Relaxed structures: Fdd2 PtF4(100) on P63/mmc WSe2(0001)

1 cell of PtF4(100) on 3 of WSe2(0001), with [011] along [1-100]; the film is strained by +3.3% and +3.1% in the plane and −3.1% along its normal. The learned potential PET-MAD placed the film on the substrate, for up to three pairs of terminations. DFT then relaxed up to 6 Å on each side of the interface, with the rest of the substrate held and the rest of the film rigid, and the same atoms of each slab alone.

The interface (32 F, 8 Pt, 24 Se and 12 W atoms), relaxed in r2SCAN+rVV10:
76
Lattice="0 5.7146 0 -4.949 -2.8573 0 0 0 57.6" pbc="T T F"
Se -4.942 0.946 6.979
Se -1.643 0.946 6.979
Se -3.293 3.803 6.979
W -4.945 -0.959 8.642
W -3.296 1.898 8.642
W -1.646 4.755 8.642
Se -4.945 0.945 10.303
Se -1.646 0.945 10.303
Se -3.295 3.802 10.303
Se -1.65 -0.952 13.619
Se -3.299 1.905 13.619
Se 0 1.905 13.619
W -3.299 -1.905 15.285
W -1.65 0.952 15.285
W 0 3.81 15.285
Se -1.65 -0.952 16.951
Se -3.299 1.905 16.951
Se 0 1.905 16.951
Se -3.299 -1.905 20.16
Se -1.65 0.952 20.16
Se 0 3.81 20.16
W -1.65 -0.952 21.827
W -3.299 1.905 21.827
W 0 1.905 21.827
Se -3.299 -1.905 23.493
Se -1.65 0.952 23.493
Se 0 3.81 23.493
Se -3.288 0 26.709
Se -4.934 2.858 26.709
Se -1.64 2.857 26.709
W -4.941 -0.954 28.366
W -3.289 1.904 28.37
W -1.631 4.766 28.363
Se -3.286 -0.007 30.02
Se -4.936 2.858 30.048
Se -1.637 2.865 30.027
F -2.7 1.762 32.331
F -0.094 3.225 32.522
F -2.672 -0.857 33.069
Pt -3.557 0.705 33.644
F -4.483 2.484 34.133
F -1.943 1.256 34.74
F -4.538 -0.373 35.025
Pt -0.255 0.692 35.662
F -0.975 4.818 36.379
F -3.466 3.279 36.697
F -3.388 0.56 36.957
F -0.963 1.915 37.057
Pt -2.741 1.96 38.016
F -4.277 -0.88 39.149
F -4.279 1.977 39.115
F -1.879 3.478 39.088
F -1.879 0.626 39.185
Pt -2.74 -0.899 40.251
F -3.395 3.419 41.335
F -1.02 4.82 41.335
F -3.493 0.53 41.41
F -0.919 1.994 41.4
Pt -0.267 3.389 42.49
F -1.802 0.548 43.622
F -4.353 2.049 43.562
F -1.804 3.406 43.589
F -4.353 -0.803 43.658
Pt -0.266 0.53 44.724
F -3.508 3.401 45.847
F -0.983 4.887 45.8
F -1.007 1.946 45.874
F -3.5 0.617 45.981
Pt -2.716 1.998 46.992
F -1.746 3.474 47.985
F -1.774 0.703 48.142
F -4.215 2.107 48.133
F -4 -0.817 48.374
Pt -2.382 -0.859 49.305
F -2.734 3.459 50.487
F -2.792 0.399 50.625

The strained slab of Fdd2 PtF4(100) alone (32 F and 8 Pt atoms), relaxed in r2SCAN+rVV10:
40
Lattice="0 5.7146 0 -4.949 -2.8573 0 0 0 32" pbc="T T F"
F -2.726 1.726 6.869
F -0.139 3.236 7.246
F -2.668 -0.88 7.668
Pt -3.521 0.686 8.199
F -4.418 2.529 8.721
F -1.847 1.27 9.263
F -4.422 -0.404 9.659
Pt -0.232 0.696 10.209
F -0.996 4.816 10.889
F -3.46 3.304 11.263
F -3.367 0.597 11.521
F -0.947 1.914 11.607
Pt -2.722 1.997 12.571
F -1.86 3.515 13.643
F -4.258 -0.843 13.703
F -1.859 0.663 13.739
F -4.26 2.015 13.67
Pt -2.721 -0.862 14.805
F -3.376 3.456 15.889
F -1.001 4.857 15.889
F -3.474 0.567 15.964
F -0.9 2.032 15.954
Pt -0.248 3.426 17.044
F -4.334 2.087 18.116
F -1.785 3.443 18.143
F -4.334 -0.765 18.212
F -1.783 0.586 18.176
Pt -0.247 0.567 19.278
F -0.988 1.983 20.428
F -3.489 3.438 20.401
F -0.964 4.924 20.354
F -3.481 0.654 20.536
Pt -2.697 2.035 21.547
F -1.727 3.511 22.539
F -1.755 0.74 22.696
F -4.196 2.144 22.687
F -3.981 -0.78 22.929
Pt -2.362 -0.822 23.859
F -2.715 3.496 25.041
F -2.773 0.437 25.179
